Relaxed structures from a DFT study of Ta on Al's site at the 1/2⟨110⟩ edge dislocation in Al (Fm-3m)

They can include metastable forms and reference structures, such as a clean host or a free molecule. Learned potentials proposed many of the starting structures, and made any amorphous part.

The defect in the dipole's cell (Al743Ta), relaxed in PBEsol with the first 502 atoms held:
744
Lattice="44.2214 0 0 0.0733 27.8419 2.4589 0 0 9.8355" pbc="T T T"
Al 5.705 1.381 0.748
Al 17.616 1.38 0.744
Al 8.663 1.494 0.717
Al 11.652 1.538 0.703
Al 14.649 1.497 0.713
Al 35.269 0.74 0.849
Al 29.39 0.795 0.841
Al 38.201 0.826 0.834
Al 26.454 0.918 0.82
Al 41.128 0.952 0.814
Al 23.516 1.069 0.798
Al 44.054 1.094 0.795
Al 2.763 1.239 0.775
Al 20.571 1.227 0.774
Al 29.549 7.71 0.784
Al 26.724 7.805 0.781
Al 23.913 7.932 0.781
Al 43.688 7.966 0.775
Al 2.254 8.104 0.787
Al 21.132 8.079 0.795
Al 18.395 8.247 0.841
Al 4.997 8.258 0.827
Al 32.329 0.727 0.852
Al 7.69 8.405 0.917
Al 15.707 8.394 0.939
Al 10.361 8.413 1.019
Al 13.035 8.398 1.031
Al 7.086 3.719 1.524
Al 16.238 3.718 1.517
Al 10.112 3.793 1.476
Al 13.195 3.79 1.47
Al 33.798 3.027 1.644
Al 27.994 3.139 1.628
Al 30.898 3.052 1.641
Al 36.697 3.073 1.636
Al 39.597 3.172 1.621
Al 25.085 3.265 1.61
Al 42.499 3.298 1.605
Al 1.188 3.435 1.587
Al 22.164 3.411 1.589
Al 4.118 3.578 1.564
Al 19.221 3.568 1.561
Al 25.406 10.202 1.598
Al 22.637 10.352 1.61
Al 3.505 10.539 1.625
Al 19.889 10.521 1.634
Al 22.864 17.443 1.628
Al 20.097 17.596 1.641
Al 6.101 17.719 1.649
Al 17.312 17.719 1.646
Al 8.904 17.8 1.65
Al 11.71 17.828 1.65
Al 14.514 17.8 1.649
Al 6.241 10.697 1.658
Al 17.155 10.689 1.668
Al 8.977 10.79 1.696
Al 11.7 10.8 1.716
Al 14.421 10.78 1.704
Al 11.655 6.036 2.095
Al 8.524 6.027 2.199
Al 14.783 6.018 2.173
Al 5.454 5.922 2.335
Al 17.883 5.912 2.322
Al 32.364 5.342 2.441
Al 29.497 5.393 2.436
Al 35.23 5.352 2.439
Al 38.097 5.42 2.431
Al 26.625 5.492 2.425
Al 40.967 5.527 2.42
Al 23.745 5.62 2.411
Al 43.842 5.652 2.407
Al 2.512 5.784 2.388
Al 20.845 5.761 2.386
Al 24.095 12.63 2.425
Al 21.346 12.799 2.448
Al 24.37 19.717 2.442
Al 1.468 26.739 2.443
Al 22.008 26.727 2.445
Al 4.394 26.88 2.424
Al 19.069 26.879 2.423
Al 7.321 27.003 2.404
Al 16.133 27.007 2.401
Al 4.802 12.976 2.467
Al 18.598 12.964 2.473
Al 7.563 13.094 2.491
Al 10.326 13.146 2.512
Al 13.083 13.143 2.515
Al 15.841 13.085 2.497
Al 21.592 19.866 2.459
Al 4.633 19.992 2.464
Al 18.784 19.995 2.46
Al 7.463 20.091 2.46
Al 10.297 20.148 2.455
Al 13.13 20.15 2.454
Al 15.961 20.096 2.456
Al 27.911 26.417 2.5
Al 24.955 26.569 2.469
Al 42.76 26.595 2.463
Al 22.045 1.147 3.245
Al 1.297 1.166 3.244
Al 4.233 1.311 3.221
Al 19.095 1.305 3.219
Al 7.181 1.444 3.191
Al 16.135 1.446 3.186
Al 10.153 1.526 3.166
Al 13.155 1.528 3.164
Al 28.135 7.753 3.241
Al 25.316 7.866 3.239
Al 0.865 8.034 3.237
Al 22.517 8.003 3.244
Al 33.799 0.723 3.311
Al 30.859 0.752 3.307
Al 36.736 0.776 3.302
Al 27.922 0.852 3.29
Al 39.665 0.886 3.283
Al 24.986 0.992 3.268
Al 42.591 1.023 3.263
Al 3.632 8.179 3.261
Al 19.757 8.16 3.271
Al 6.349 8.34 3.325
Al 17.047 8.333 3.343
Al 22.78 15.08 3.26
Al 20.027 15.244 3.281
Al 6.145 15.385 3.292
Al 17.263 15.379 3.293
Al 8.927 15.467 3.3
Al 11.709 15.494 3.305
Al 14.488 15.464 3.302
Al 26.151 21.96 3.344
Al 23.22 22.108 3.301
Al 3.112 22.243 3.283
Al 20.329 22.245 3.282
Al 5.983 22.359 3.272
Al 8.851 22.444 3.263
Al 14.583 22.448 3.261
Al 17.453 22.364 3.269
Al 11.717 22.477 3.258
Al 9.027 8.428 3.433
Al 11.697 8.394 3.499
Al 14.37 8.41 3.452
Al 11.652 3.796 3.923
Al 2.65 3.506 4.036
Al 20.697 3.488 4.035
Al 17.735 3.647 4
Al 5.596 3.651 4.005
Al 8.59 3.769 3.958
Al 14.726 3.768 3.95
Al 32.348 3.03 4.102
Al 35.247 3.042 4.1
Al 29.447 3.089 4.094
Al 38.147 3.118 4.088
Al 26.541 3.199 4.078
Al 41.047 3.233 4.072
Al 23.627 3.337 4.059
Al 43.952 3.366 4.055
Al 26.798 10.138 4.054
Al 24.019 10.274 4.062
Al 21.261 10.434 4.079
Al 2.13 10.458 4.072
Al 4.874 10.62 4.099
Al 18.521 10.609 4.109
Al 15.787 10.747 4.146
Al 7.609 10.757 4.136
Al 24.239 17.359 4.075
Al 21.483 17.522 4.095
Al 4.702 17.663 4.107
Al 18.706 17.662 4.103
Al 7.502 17.765 4.108
Al 10.307 17.821 4.109
Al 13.113 17.821 4.108
Al 15.914 17.766 4.107
Al 24.828 24.307 4.126
Al 1.567 24.467 4.101
Al 21.895 24.46 4.102
Al 4.472 24.598 4.084
Al 18.979 24.6 4.082
Al 7.372 24.71 4.068
Al 16.072 24.715 4.065
Al 10.271 24.779 4.057
Al 13.17 24.782 4.056
Al 10.341 10.801 4.169
Al 13.059 10.794 4.173
Al 10.096 6.039 4.586
Al 13.213 6.032 4.57
Al 6.968 5.985 4.738
Al 16.353 5.978 4.715
Al 19.376 5.836 4.822
Al 3.973 5.853 4.828
Al 11.724 27.094 4.846
Al 33.797 5.339 4.899
Al 28.062 5.438 4.89
Al 30.931 5.361 4.898
Al 36.663 5.38 4.894
Al 39.532 5.47 4.885
Al 25.187 5.554 4.878
Al 42.403 5.588 4.873
Al 1.063 5.718 4.858
Al 22.299 5.689 4.859
Al 25.473 12.552 4.875
Al 22.72 12.714 4.894
Al 3.424 12.899 4.914
Al 19.973 12.884 4.919
Al 6.181 13.042 4.938
Al 17.221 13.032 4.944
Al 22.986 19.793 4.912
Al 20.191 19.933 4.919
Al 6.047 20.046 4.921
Al 17.374 20.05 4.917
Al 8.88 20.126 4.916
Al 14.546 20.129 4.914
Al 11.713 20.156 4.913
Al 26.432 26.49 4.943
Al 23.481 26.648 4.915
Al 44.226 26.667 4.911
Al 2.931 26.811 4.892
Al 20.538 26.804 4.893
Al 5.857 26.946 4.872
Al 17.601 26.947 4.871
Al 8.787 27.05 4.854
Al 14.664 27.054 4.852
Al 8.945 13.128 4.961
Al 14.462 13.121 4.967
Al 11.705 13.151 4.976
Al 29.393 26.355 4.975
Al 8.663 1.494 5.635
Al 11.652 1.538 5.621
Al 14.649 1.497 5.631
Al 26.454 0.919 5.738
Al 41.128 0.952 5.732
Al 23.516 1.069 5.716
Al 44.054 1.094 5.713
Al 2.763 1.239 5.692
Al 20.571 1.227 5.692
Al 5.705 1.381 5.666
Al 17.616 1.38 5.662
Al 29.549 7.71 5.702
Al 26.724 7.805 5.698
Al 23.913 7.932 5.698
Al 43.688 7.966 5.693
Al 2.254 8.104 5.704
Al 21.132 8.079 5.712
Al 4.997 8.258 5.745
Al 24.154 14.994 5.707
Al 21.405 15.164 5.73
Al 4.758 15.325 5.746
Al 18.647 15.317 5.747
Al 21.772 22.178 5.749
Al 4.548 22.304 5.736
Al 18.89 22.308 5.734
Al 7.418 22.407 5.726
Al 16.018 22.412 5.723
Al 10.284 22.468 5.719
Al 13.15 22.47 5.718
Al 32.329 0.727 5.77
Al 35.269 0.74 5.767
Al 29.39 0.795 5.759
Al 38.201 0.826 5.752
Al 18.395 8.247 5.759
Al 7.69 8.405 5.835
Al 7.536 15.433 5.756
Al 15.876 15.428 5.757
Al 10.318 15.488 5.762
Al 13.099 15.486 5.763
Al 24.678 22.036 5.776
Al 10.361 8.413 5.937
Al 13.035 8.397 5.948
Al 15.707 8.394 5.856
Al 7.086 3.719 6.442
Al 16.238 3.718 6.435
Al 10.112 3.792 6.393
Al 13.195 3.789 6.388
Al 27.994 3.139 6.546
Al 39.597 3.172 6.539
Al 25.085 3.265 6.528
Al 42.499 3.298 6.522
Al 1.188 3.435 6.505
Al 22.164 3.411 6.507
Al 4.118 3.578 6.481
Al 19.221 3.568 6.479
Al 25.406 10.202 6.516
Al 22.637 10.352 6.528
Al 3.505 10.539 6.543
Al 22.864 17.443 6.545
Al 20.435 24.532 6.55
Al 5.922 24.658 6.534
Al 17.525 24.662 6.532
Al 8.822 24.752 6.52
Al 11.72 24.79 6.514
Al 14.621 24.756 6.518
Al 33.798 3.027 6.561
Al 30.898 3.052 6.558
Al 36.697 3.073 6.554
Al 19.889 10.521 6.552
Al 6.241 10.697 6.576
Al 17.155 10.689 6.586
Al 8.977 10.79 6.614
Al 11.7 10.8 6.634
Al 14.421 10.78 6.622
Al 20.097 17.596 6.559
Al 6.101 17.719 6.567
Al 17.312 17.719 6.564
Al 8.904 17.8 6.567
Al 11.71 17.828 6.567
Al 14.514 17.8 6.566
Al 26.307 24.227 6.601
Al 23.359 24.385 6.572
Al 3.02 24.534 6.551
Al 11.655 6.036 7.013
Al 8.525 6.027 7.116
Al 14.782 6.018 7.09
Al 17.883 5.912 7.24
Al 38.097 5.42 7.349
Al 26.625 5.492 7.343
Al 40.967 5.527 7.338
Al 23.745 5.62 7.328
Al 43.842 5.652 7.325
Al 2.512 5.784 7.306
Al 20.845 5.761 7.304
Al 5.454 5.922 7.253
Al 24.095 12.63 7.343
Al 4.394 26.88 7.342
Al 19.069 26.879 7.341
Al 7.321 27.003 7.321
Al 16.133 27.007 7.319
Al 10.255 27.081 7.307
Al 13.195 27.084 7.307
Al 32.364 5.342 7.358
Al 29.497 5.393 7.354
Al 35.23 5.352 7.356
Al 21.346 12.799 7.365
Al 4.802 12.976 7.385
Al 18.598 12.964 7.391
Al 7.563 13.094 7.408
Al 10.326 13.146 7.43
Al 13.083 13.143 7.433
Al 15.841 13.085 7.415
Al 24.37 19.717 7.36
Al 21.592 19.866 7.376
Al 4.633 19.992 7.382
Al 18.784 19.995 7.377
Al 7.463 20.091 7.377
Al 10.297 20.148 7.373
Al 13.13 20.15 7.372
Al 15.961 20.096 7.374
Al 27.911 26.417 7.418
Al 24.955 26.569 7.387
Al 42.76 26.595 7.38
Al 1.468 26.739 7.361
Al 22.008 26.727 7.363
Al 4.233 1.311 8.139
Al 19.095 1.305 8.136
Al 7.181 1.444 8.108
Al 16.135 1.446 8.104
Al 10.153 1.526 8.083
Al 13.154 1.528 8.081
Al 33.799 0.723 8.229
Al 30.859 0.752 8.224
Al 36.736 0.776 8.219
Al 27.922 0.852 8.207
Al 39.665 0.886 8.2
Al 24.986 0.992 8.185
Al 42.591 1.023 8.18
Al 22.045 1.147 8.163
Al 1.297 1.166 8.161
Al 28.135 7.753 8.158
Al 25.316 7.866 8.156
Al 0.865 8.034 8.155
Al 22.518 8.003 8.161
Al 3.632 8.179 8.178
Al 19.757 8.159 8.188
Al 6.349 8.34 8.242
Al 22.78 15.08 8.178
Al 20.027 15.244 8.198
Al 6.145 15.385 8.21
Al 17.263 15.379 8.211
Al 8.927 15.467 8.218
Al 11.709 15.494 8.223
Al 14.488 15.464 8.22
Al 23.22 22.108 8.219
Al 3.112 22.243 8.201
Al 20.329 22.245 8.2
Al 5.983 22.359 8.19
Al 8.851 22.444 8.18
Al 14.583 22.448 8.178
Al 17.453 22.364 8.187
Al 11.717 22.477 8.176
Al 17.047 8.334 8.26
Al 26.151 21.96 8.262
Al 9.026 8.428 8.35
Al 11.697 8.394 8.416
Al 14.37 8.41 8.369
Al 11.652 3.796 8.841
Al 17.735 3.647 8.917
Al 5.597 3.651 8.922
Al 8.59 3.769 8.875
Al 14.726 3.768 8.867
Al 32.348 3.03 9.02
Al 35.247 3.042 9.017
Al 29.447 3.089 9.011
Al 38.147 3.118 9.005
Al 26.541 3.199 8.996
Al 41.047 3.233 8.989
Al 23.627 3.337 8.976
Al 43.952 3.366 8.972
Al 2.649 3.506 8.953
Al 20.697 3.488 8.953
Al 26.798 10.138 8.971
Al 24.019 10.274 8.979
Al 21.261 10.434 8.996
Al 2.13 10.458 8.99
Al 4.874 10.62 9.017
Al 18.522 10.609 9.026
Al 24.239 17.359 8.993
Al 21.483 17.522 9.012
Al 4.702 17.663 9.024
Al 18.706 17.662 9.021
Al 7.502 17.765 9.025
Al 10.307 17.821 9.026
Al 13.113 17.821 9.025
Al 15.914 17.766 9.024
Al 24.828 24.307 9.044
Al 1.567 24.467 9.018
Al 21.895 24.46 9.019
Al 4.472 24.598 9.001
Al 18.979 24.6 8.999
Al 7.372 24.71 8.985
Al 16.072 24.715 8.983
Al 10.271 24.779 8.975
Al 13.17 24.782 8.974
Al 15.787 10.747 9.063
Al 7.609 10.757 9.053
Al 10.341 10.801 9.086
Al 13.059 10.794 9.09
Al 10.095 6.039 9.503
Al 13.213 6.032 9.488
Al 16.352 5.978 9.631
Al 19.376 5.836 9.739
Al 3.973 5.853 9.745
Al 6.968 5.985 9.654
Al 33.797 5.339 9.816
Al 28.062 5.438 9.807
Al 30.931 5.361 9.815
Al 36.663 5.38 9.811
Al 39.532 5.47 9.802
Al 25.187 5.554 9.795
Al 42.403 5.588 9.79
Al 1.063 5.718 9.775
Al 22.299 5.689 9.777
Al 25.473 12.552 9.792
Al 22.72 12.714 9.812
Al 3.424 12.899 9.832
Al 19.973 12.884 9.837
Al 22.986 19.793 9.829
Al 20.191 19.933 9.836
Al 6.047 20.046 9.838
Al 17.374 20.05 9.834
Al 8.88 20.126 9.833
Al 14.546 20.129 9.831
Al 11.713 20.156 9.83
Al 23.481 26.648 9.833
Al 44.226 26.667 9.828
Al 2.931 26.811 9.81
Al 20.538 26.804 9.81
Al 5.857 26.946 9.79
Al 17.601 26.948 9.788
Al 8.787 27.05 9.771
Al 11.724 27.094 9.764
Al 14.664 27.054 9.77
Al 6.181 13.042 9.855
Al 17.221 13.032 9.861
Al 8.945 13.128 9.878
Al 14.462 13.122 9.884
Al 11.705 13.151 9.893
Al 29.393 26.355 9.893
Al 26.432 26.49 9.86
Al 24.154 14.994 10.624
Al 21.405 15.164 10.648
Al 7.418 22.407 10.643
Al 16.018 22.412 10.64
Al 10.284 22.468 10.636
Al 13.15 22.47 10.635
Al 4.758 15.325 10.664
Al 18.647 15.317 10.664
Al 7.536 15.433 10.673
Al 15.876 15.428 10.674
Al 10.318 15.488 10.68
Al 13.099 15.486 10.681
Al 24.677 22.036 10.693
Al 21.772 22.178 10.667
Al 4.548 22.304 10.654
Al 18.89 22.308 10.651
Al 17.525 24.662 11.449
Al 8.822 24.751 11.437
Al 11.72 24.79 11.431
Al 14.621 24.756 11.435
Al 26.307 24.227 11.519
Al 23.359 24.385 11.489
Al 3.02 24.534 11.468
Al 20.435 24.532 11.468
Al 5.922 24.658 11.452
Al 10.255 27.081 12.225
Al 13.195 27.084 12.224
Al 32.384 7.665 0.788
Al 35.218 7.673 0.79
Al 38.045 7.738 0.785
Al 40.873 7.842 0.778
Al 31.062 17.027 1.54
Al 33.768 17.004 1.543
Al 30.993 10.004 1.593
Al 33.802 9.992 1.596
Al 28.194 10.081 1.593
Al 36.603 10.056 1.595
Al 39.401 10.12 1.597
Al 42.197 10.236 1.598
Al 0.75 10.382 1.606
Al 28.331 17.104 1.57
Ta 36.493 17.06 1.564
Al 39.238 17.153 1.594
Al 25.604 17.269 1.603
Al 41.984 17.305 1.624
Al 0.527 17.456 1.64
Al 3.306 17.599 1.646
Al 32.431 19.428 2.208
Al 29.769 19.41 2.275
Al 35.089 19.354 2.268
Al 32.393 12.313 2.405
Al 29.621 12.369 2.406
Al 35.184 12.364 2.406
Al 37.969 12.431 2.415
Al 26.853 12.48 2.411
Al 40.755 12.505 2.426
Al 43.513 12.657 2.434
Al 2.047 12.82 2.447
Al 37.775 19.419 2.359
Al 27.089 19.544 2.386
Al 40.476 19.589 2.417
Al 43.24 19.727 2.454
Al 1.816 19.866 2.465
Al 30.889 26.304 2.529
Al 33.897 26.272 2.531
Al 36.868 26.329 2.514
Al 39.821 26.455 2.484
Al 30.965 7.677 3.245
Al 33.799 7.658 3.248
Al 36.632 7.699 3.243
Al 39.463 7.782 3.24
Al 42.284 7.901 3.233
Al 33.76 14.639 3.206
Al 31.018 14.669 3.205
Al 36.549 14.738 3.188
Al 28.272 14.764 3.216
Al 39.341 14.78 3.243
Al 25.522 14.909 3.236
Al 42.085 14.932 3.263
Al 0.61 15.101 3.271
Al 3.373 15.256 3.282
Al 41.56 21.981 3.316
Al 0.238 22.11 3.295
Al 38.604 21.844 3.379
Al 35.532 21.735 3.532
Al 29.214 21.822 3.471
Al 32.36 21.787 3.6
Al 35.202 9.997 4.049
Al 38.004 10.062 4.049
Al 32.419 16.993 3.999
Al 35.134 17.02 3.988
Al 29.701 17.054 4.01
Al 37.872 17.084 4.014
Al 26.97 17.183 4.047
Al 29.59 10.034 4.055
Al 32.395 9.986 4.055
Al 40.805 10.169 4.058
Al 43.59 10.305 4.063
Al 40.606 17.206 4.068
Al 43.36 17.38 4.089
Al 1.912 17.529 4.104
Al 39.941 24.189 4.14
Al 42.88 24.328 4.116
Al 30.822 24.039 4.215
Al 33.928 24.004 4.223
Al 27.798 24.147 4.164
Al 36.961 24.052 4.184
Al 31.108 19.406 4.685
Al 33.776 19.404 4.679
Al 36.443 19.39 4.834
Al 28.437 19.46 4.793
Al 31.003 12.331 4.868
Al 33.786 12.308 4.864
Al 36.577 12.349 4.857
Al 28.232 12.417 4.868
Al 39.366 12.439 4.878
Al 42.138 12.576 4.892
Al 0.673 12.737 4.899
Al 39.115 19.495 4.859
Al 25.736 19.634 4.88
Al 41.847 19.649 4.894
Al 0.411 19.797 4.919
Al 3.222 19.931 4.924
Al 41.294 26.525 4.931
Al 32.391 26.273 4.99
Al 35.386 26.296 4.985
Al 38.346 26.391 4.956
Al 35.164 14.666 5.624
Al 37.94 14.734 5.642
Al 32.383 7.661 5.706
Al 35.216 7.674 5.706
Al 38.048 7.737 5.702
Al 40.874 7.838 5.695
Al 29.651 14.713 5.669
Al 32.401 14.654 5.663
Al 26.897 14.83 5.684
Al 40.704 14.858 5.713
Al 43.452 15.019 5.725
Al 1.991 15.178 5.735
Al 1.679 22.178 5.746
Al 40.097 21.917 5.786
Al 43.017 22.045 5.756
Al 37.065 21.804 5.942
Al 27.663 21.883 5.853
Al 30.804 21.788 6.016
Al 33.945 21.763 6.051
Al 30.993 10.004 6.515
Al 33.8 9.984 6.515
Al 36.604 10.026 6.511
Al 28.193 10.082 6.514
Al 39.404 10.109 6.516
Al 42.198 10.235 6.519
Al 0.752 10.381 6.526
Al 31.067 17.027 6.459
Al 33.781 17.003 6.453
Al 36.512 17.024 6.482
Al 28.334 17.106 6.488
Al 39.248 17.146 6.518
Al 25.605 17.272 6.521
Al 41.984 17.302 6.541
Al 0.526 17.454 6.557
Al 3.305 17.598 6.564
Al 29.307 24.076 6.65
Al 38.46 24.125 6.615
Al 41.419 24.263 6.582
Al 0.118 24.398 6.564
Al 32.375 24.015 6.687
Al 35.448 24.024 6.671
Al 32.432 19.423 7.111
Al 29.768 19.411 7.195
Al 35.105 19.366 7.219
Al 32.403 12.321 7.323
Al 35.185 12.324 7.312
Al 29.623 12.375 7.326
Al 37.968 12.39 7.319
Al 26.852 12.48 7.329
Al 40.744 12.513 7.343
Al 37.79 19.434 7.322
Al 27.091 19.546 7.304
Al 40.499 19.594 7.335
Al 43.51 12.663 7.354
Al 2.047 12.82 7.364
Al 43.248 19.732 7.37
Al 1.819 19.865 7.383
Al 30.887 26.304 7.444
Al 33.888 26.275 7.45
Al 36.87 26.334 7.43
Al 39.824 26.457 7.4
Al 31.046 14.689 8.124
Al 33.804 14.663 8.116
Al 36.551 14.678 8.078
Al 28.281 14.766 8.135
Al 30.966 7.678 8.163
Al 33.8 7.662 8.167
Al 36.632 7.697 8.164
Al 39.461 7.786 8.159
Al 42.283 7.901 8.153
Al 39.299 14.797 8.152
Al 25.525 14.908 8.153
Al 42.059 14.95 8.18
Al 0.603 15.101 8.191
Al 3.371 15.255 8.2
Al 41.575 21.992 8.225
Al 0.246 22.116 8.209
Al 38.626 21.874 8.29
Al 29.217 21.821 8.393
Al 32.372 21.778 8.524
Al 35.505 21.773 8.463
Al 32.425 17.032 8.91
Al 35.143 16.999 8.943
Al 29.703 17.056 8.933
Al 29.594 10.038 8.971
Al 32.398 9.992 8.973
Al 35.204 10.003 8.974
Al 38.001 10.07 8.975
Al 40.8 10.174 8.976
Al 43.586 10.308 8.979
Al 37.879 17.072 8.978
Al 26.97 17.18 8.962
Al 40.609 17.244 8.989
Al 43.361 17.38 9.012
Al 1.913 17.528 9.019
Al 42.884 24.333 9.031
Al 30.829 24.035 9.133
Al 33.92 24.012 9.146
Al 27.798 24.147 9.08
Al 36.965 24.058 9.098
Al 39.949 24.2 9.057
Al 31.08 19.422 9.602
Al 33.738 19.433 9.575
Al 36.446 19.353 9.711
Al 28.423 19.46 9.715
Al 31.016 12.342 9.779
Al 33.794 12.319 9.782
Al 28.238 12.422 9.783
Al 36.576 12.394 9.784
Al 39.354 12.454 9.798
Al 42.124 12.587 9.803
Al 0.667 12.741 9.816
Al 39.149 19.542 9.768
Al 25.732 19.632 9.796
Al 41.872 19.673 9.815
Al 0.418 19.798 9.839
Al 3.225 19.93 9.842
Al 32.385 26.279 9.909
Al 35.386 26.291 9.905
Al 38.347 26.39 9.875
Al 41.297 26.528 9.851
Al 29.657 14.718 10.584
Al 32.417 14.662 10.579
Al 35.175 14.706 10.584
Al 26.898 14.829 10.601
Al 37.926 14.776 10.603
Al 40.687 14.866 10.63
Al 43.447 15.024 10.643
Al 1.99 15.178 10.653
Al 40.117 21.934 10.714
Al 43.022 22.053 10.676
Al 1.678 22.177 10.665
Al 37.104 21.775 10.802
Al 27.658 21.887 10.771
Al 30.795 21.795 10.939
Al 33.948 21.758 10.981
Al 38.458 24.111 11.538
Al 41.419 24.263 11.506
Al 0.116 24.398 11.485
Al 32.374 24.018 11.605
Al 35.464 23.998 11.582
Al 29.302 24.081 11.564
